Relaxed structures from a DFT study of S at the Σ27 (115)[1-10] symmetric tilt grain boundary in fcc Cu

They can include metastable forms and reference structures, such as a clean host or a free molecule. Learned potentials proposed many of the starting structures, and made any amorphous part.

A bicrystal and its third vector (Cu215S), relaxed in r2SCAN:
216
Lattice="7.5851 0 0 0 13.1378 0.0025 0 0.0047 25.022" pbc="T T T"
Cu 2.517 7.564 0.286
Cu 5.046 7.565 0.286
Cu 7.575 7.564 0.286
Cu 1.254 2.951 0.718
Cu 3.782 2.955 0.723
Cu 6.31 2.955 0.723
Cu 1.254 5.502 1.004
Cu 3.782 5.504 1.006
Cu 6.311 5.504 1.006
Cu 2.519 10.724 0.956
Cu 5.046 10.72 0.96
Cu 7.574 10.724 0.956
Cu 1.254 12.803 1.396
Cu 3.783 12.799 1.396
Cu 6.31 12.799 1.396
Cu 1.254 8.732 2.036
Cu 3.781 8.728 2.036
Cu 6.312 8.729 2.036
Cu 2.519 1.601 2.294
Cu 5.047 1.6 2.295
Cu 7.574 1.601 2.294
Cu 2.516 4.099 2.639
Cu 5.046 4.099 2.642
Cu 7.576 4.099 2.639
Cu 2.517 6.687 3.002
Cu 5.047 6.688 3.006
Cu 7.576 6.688 3.002
Cu 1.254 10.985 3.091
Cu 3.781 10.983 3.094
Cu 6.312 10.983 3.094
Cu 1.254 0.143 3.823
Cu 3.782 0.143 3.823
Cu 6.312 0.143 3.823
Cu 1.255 2.555 4.241
Cu 3.785 2.555 4.246
Cu 6.31 2.555 4.246
Cu 2.518 9.148 4.176
Cu 5.047 9.148 4.173
Cu 7.576 9.148 4.176
Cu 1.254 4.989 4.616
Cu 3.777 4.988 4.609
Cu 6.315 4.988 4.609
Cu 1.254 7.346 5.242
Cu 3.781 7.345 5.24
Cu 6.314 7.345 5.24
Cu 2.517 11.639 5.17
Cu 5.047 11.637 5.168
Cu 7.577 11.639 5.17
Cu 2.517 0.918 5.819
Cu 5.047 0.914 5.822
Cu 7.577 0.919 5.818
Cu 1.255 9.864 6.241
Cu 3.781 9.868 6.242
Cu 6.313 9.868 6.242
Cu 2.518 3.3 6.253
Cu 5.047 3.298 6.257
Cu 7.576 3.3 6.253
Cu 2.519 5.685 6.688
Cu 5.047 5.677 6.663
Cu 7.575 5.685 6.688
Cu 1.255 12.39 7.25
Cu 3.779 12.394 7.248
Cu 6.316 12.394 7.248
Cu 2.519 8.096 7.331
Cu 5.047 8.096 7.312
Cu 7.576 8.097 7.332
Cu 1.255 1.615 7.884
Cu 3.784 1.613 7.89
Cu 6.311 1.613 7.89
Cu 1.255 4.045 8.267
Cu 3.783 4.045 8.267
Cu 6.312 4.045 8.267
Cu 2.519 10.585 8.315
Cu 5.047 10.598 8.304
Cu 7.576 10.585 8.315
Cu 1.255 6.454 8.685
Cu 3.798 6.453 8.67
Cu 6.297 6.453 8.67
Cu 1.255 8.773 9.401
Cu 3.798 8.763 9.39
Cu 6.297 8.763 9.39
Cu 5.048 13.041 9.487
Cu 2.52 13.058 9.48
Cu 7.575 13.058 9.48
Cu 2.518 2.488 9.868
Cu 5.048 2.481 9.87
Cu 7.578 2.488 9.868
Cu 2.529 4.977 10.215
Cu 5.048 4.99 10.223
Cu 7.567 4.977 10.214
Cu 3.781 11.017 10.449
Cu 6.315 11.017 10.449
Cu 1.255 11.029 10.451
Cu 3.815 6.944 11.114
Cu 6.281 6.944 11.115
S 1.254 6.967 11.179
Cu 1.255 1.036 11.489
Cu 3.783 1.059 11.5
Cu 6.313 1.059 11.501
Cu 5.048 9.039 11.535
Cu 2.537 9.05 11.537
Cu 7.56 9.05 11.537
Cu 1.255 3.575 11.781
Cu 3.781 3.615 11.79
Cu 6.315 3.615 11.79
Cu 2.522 12.126 12.239
Cu 5.048 12.13 12.233
Cu 7.574 12.125 12.24
Cu 2.53 5.576 12.796
Cu 5.048 5.577 12.794
Cu 7.565 5.576 12.796
Cu 1.256 10.181 13.256
Cu 3.783 10.177 13.256
Cu 6.313 10.177 13.255
Cu 2.52 2.427 13.476
Cu 5.048 2.422 13.469
Cu 7.576 2.427 13.476
Cu 1.255 7.632 13.583
Cu 3.799 7.643 13.551
Cu 6.296 7.643 13.551
Cu 1.255 0.348 13.906
Cu 3.783 0.348 13.906
Cu 6.313 0.348 13.907
Cu 1.255 4.427 14.55
Cu 3.78 4.429 14.549
Cu 6.315 4.428 14.549
Cu 2.519 11.555 14.816
Cu 5.048 11.552 14.809
Cu 7.576 11.555 14.816
Cu 2.521 9.052 15.172
Cu 5.047 9.062 15.185
Cu 7.574 9.052 15.172
Cu 2.521 6.461 15.537
Cu 5.047 6.466 15.549
Cu 7.573 6.461 15.538
Cu 1.255 2.171 15.608
Cu 3.784 2.175 15.607
Cu 6.312 2.175 15.606
Cu 1.254 13.017 16.342
Cu 3.786 13.02 16.34
Cu 6.309 13.019 16.34
Cu 2.517 4.006 16.696
Cu 5.047 4.013 16.687
Cu 7.578 4.006 16.696
Cu 1.255 10.606 16.769
Cu 3.781 10.61 16.768
Cu 6.313 10.61 16.768
Cu 1.254 8.17 17.143
Cu 3.781 8.173 17.146
Cu 6.313 8.173 17.146
Cu 2.519 1.524 17.689
Cu 5.047 1.527 17.688
Cu 7.575 1.524 17.689
Cu 1.254 5.811 17.769
Cu 3.781 5.811 17.771
Cu 6.313 5.811 17.771
Cu 2.519 12.25 18.345
Cu 5.047 12.248 18.343
Cu 7.575 12.25 18.346
Cu 1.254 3.292 18.772
Cu 3.783 3.299 18.765
Cu 6.31 3.299 18.765
Cu 2.519 9.864 18.777
Cu 5.047 9.866 18.777
Cu 7.574 9.865 18.778
Cu 2.518 7.478 19.206
Cu 5.047 7.48 19.207
Cu 7.575 7.478 19.206
Cu 1.254 0.777 19.777
Cu 3.783 0.778 19.773
Cu 6.31 0.778 19.773
Cu 2.517 5.064 19.854
Cu 5.047 5.066 19.852
Cu 7.576 5.064 19.854
Cu 1.254 11.557 20.414
Cu 3.784 11.558 20.415
Cu 6.31 11.558 20.415
Cu 2.521 2.583 20.841
Cu 5.046 2.584 20.84
Cu 7.572 2.583 20.841
Cu 1.254 9.121 20.785
Cu 3.782 9.122 20.785
Cu 6.311 9.122 20.785
Cu 1.253 6.708 21.205
Cu 3.781 6.709 21.205
Cu 6.312 6.71 21.205
Cu 1.254 4.412 21.932
Cu 3.782 4.415 21.929
Cu 6.311 4.415 21.929
Cu 2.519 0.121 22.013
Cu 5.046 0.123 22.014
Cu 7.573 0.121 22.012
Cu 2.518 10.672 22.387
Cu 5.046 10.671 22.387
Cu 7.574 10.672 22.387
Cu 2.517 8.172 22.735
Cu 5.046 8.171 22.736
Cu 7.575 8.172 22.735
Cu 1.254 2.158 22.977
Cu 3.782 2.16 22.981
Cu 6.31 2.161 22.981
Cu 1.254 6.231 23.629
Cu 3.781 6.231 23.63
Cu 6.311 6.231 23.63
Cu 1.253 12.086 24.016
Cu 3.783 12.086 24.017
Cu 6.308 12.086 24.016
Cu 2.519 4.15 24.063
Cu 5.046 4.151 24.062
Cu 7.574 4.15 24.062
Cu 1.254 9.531 24.308
Cu 3.782 9.531 24.306
Cu 6.311 9.531 24.306
Cu 2.518 1.009 24.737
Cu 5.046 1.01 24.74
Cu 7.574 1.009 24.737
